Relaxed structures: P-6m2 LiPd(0001) on P3121 GaPO4(0001)

6 cells of LiPd(0001) on 2 of GaPO4(0001), with [10-10] along [1-210]; the film is strained by +1.3% and +1.3% in the plane and −0.5% along its normal. The learned potential PET-MAD placed the film on the substrate, for up to three pairs of terminations. DFT then relaxed up to 6 Å on each side of the interface, with the rest of the substrate held and the rest of the film rigid, and the same atoms of each slab alone.

The interface (12 Ga, 18 Li, 48 O, 12 P and 18 Pd atoms), relaxed in r2SCAN+rVV10:
108
Lattice="2.4212 4.1936 0 -7.2635 4.1936 0 0 0 46.08" pbc="T T F"
O -1.464 2.099 6.785
O -3.895 6.525 7.038
O 0.728 1.826 8.067
P -0.837 1.949 8.084
Ga -5.223 7.281 8.053
O -1.665 5.71 8.153
P -3.115 5.874 8.244
O -3.901 4.631 8.71
O 1.206 4.619 8.725
O -1.217 2.87 9.27
O -3.678 7.025 9.346
Ga -0.253 4.249 9.964
Ga -5.021 4.179 10.054
O -6.046 5.518 10.737
O -1.23 5.543 10.738
O 0.737 3.635 11.442
O -4.097 3.656 11.536
P -3.514 2.301 11.925
P 1.329 2.301 11.925
O -2.047 2.497 12.317
O -4.468 6.691 12.317
O 0.598 1.702 13.13
O -1.823 5.895 13.13
Ga -1.096 1.898 13.763
Ga -3.517 6.092 13.763
O -4.194 4.527 14.396
O 0.649 4.527 14.396
O -1.139 3.021 15.209
O -3.56 7.215 15.209
P -5.078 4.194 15.602
P -0.236 4.194 15.602
O -5.982 5.366 15.995
O -1.139 5.366 15.995
O -4.194 3.86 16.808
O 0.649 3.86 16.808
Ga -3.517 2.295 17.441
Ga 1.325 2.295 17.441
O -1.823 2.492 18.073
O -4.244 6.685 18.073
O 0.374 1.696 18.887
O -2.047 5.89 18.887
P -1.093 1.893 19.279
P -3.514 6.086 19.279
O -4.077 4.718 19.672
O 0.765 4.718 19.672
O -1.246 2.825 20.485
O -3.667 7.018 20.485
Ga -5.071 4.194 21.118
Ga -0.229 4.194 21.118
O -6.089 5.562 21.751
O -1.246 5.562 21.751
O -4.077 3.67 22.564
O 0.765 3.67 22.564
P -3.54 2.29 22.97
P 1.319 2.297 22.957
O -2.081 2.509 23.393
O -4.475 6.662 23.361
O 0.584 1.7 24.17
O -1.877 5.871 24.162
Ga -1.101 1.882 24.801
Ga -3.582 5.938 24.779
O 0.528 4.543 25.358
O -4.306 4.409 25.468
O -3.76 7.103 26.205
O -1.143 2.98 26.289
P -5.249 4.086 26.66
P -0.267 4.24 26.653
O -6.142 5.24 27.083
O -1.199 5.338 27.101
Li -2.757 2.864 27.383
Li -5.224 6.807 27.455
O 0.761 3.894 27.739
O -4.416 3.621 27.845
Li -0.308 1.049 28.425
Li -2.077 5.901 28.932
Li -4.868 4.476 29.444
Li 0.313 3.672 29.544
Ga -2.009 2.545 29.924
Pd -5.793 6.175 31.233
Pd -0.923 0.664 31.32
Pd -3.491 7.539 31.347
Pd -3.427 4.731 31.367
Pd -1.178 6.155 31.55
Pd -0.867 3.489 31.738
Li -6.612 4.858 33.409
Li -4.188 6.199 33.424
Li -1.861 1.925 33.501
Li -4.276 3.445 33.49
Li 0.774 3.368 33.525
Li -1.897 4.76 33.593
Pd -1.025 3.376 35.522
Pd -3.446 4.774 35.522
Pd 1.396 4.774 35.522
Pd -5.867 6.172 35.522
Pd -1.025 6.172 35.522
Pd -3.446 7.57 35.522
Li -1.838 1.97 37.592
Li -4.259 3.368 37.592
Li 0.583 3.368 37.592
Li -6.68 4.765 37.592
Li -1.838 4.765 37.592
Li -4.259 6.163 37.592
Pd -1.031 3.37 39.557
Pd -3.452 4.767 39.557
Pd 1.39 4.768 39.557
Pd -5.874 6.165 39.557
Pd -1.031 6.165 39.557
Pd -3.452 7.563 39.557

The strained slab of P-6m2 LiPd(0001) alone (18 Li and 18 Pd atoms), relaxed in r2SCAN+rVV10:
36
Lattice="2.4212 4.1936 0 -7.2635 4.1936 0 0 0 23.04" pbc="T T F"
Li -2.489 3.696 6.449
Li -0.068 5.094 6.45
Li -2.489 6.492 6.45
Li -0.068 2.298 6.45
Li -4.91 5.094 6.45
Li -4.91 7.89 6.45
Pd -1.69 2.286 8.378
Pd -4.111 3.684 8.378
Pd 0.731 3.684 8.378
Pd -6.532 5.082 8.378
Pd -1.69 5.082 8.378
Pd -4.111 6.48 8.378
Li -0.061 2.314 10.452
Li -2.482 3.712 10.452
Li -4.903 5.109 10.452
Li -0.061 5.109 10.452
Li -2.482 6.507 10.452
Li -4.903 7.905 10.452
Pd -1.683 2.3 12.469
Pd -4.104 3.698 12.469
Pd 0.738 3.698 12.469
Pd -6.525 5.096 12.469
Pd -1.683 5.096 12.469
Pd -4.104 6.494 12.469
Li -0.075 2.292 14.54
Li -2.496 3.69 14.54
Li -4.917 5.088 14.54
Li -0.075 5.088 14.54
Li -2.496 6.486 14.54
Li -4.917 7.883 14.54
Pd -1.689 2.294 16.505
Pd -4.11 3.692 16.505
Pd 0.732 3.692 16.505
Pd -6.531 5.09 16.505
Pd -1.689 5.09 16.505
Pd -4.11 6.488 16.505
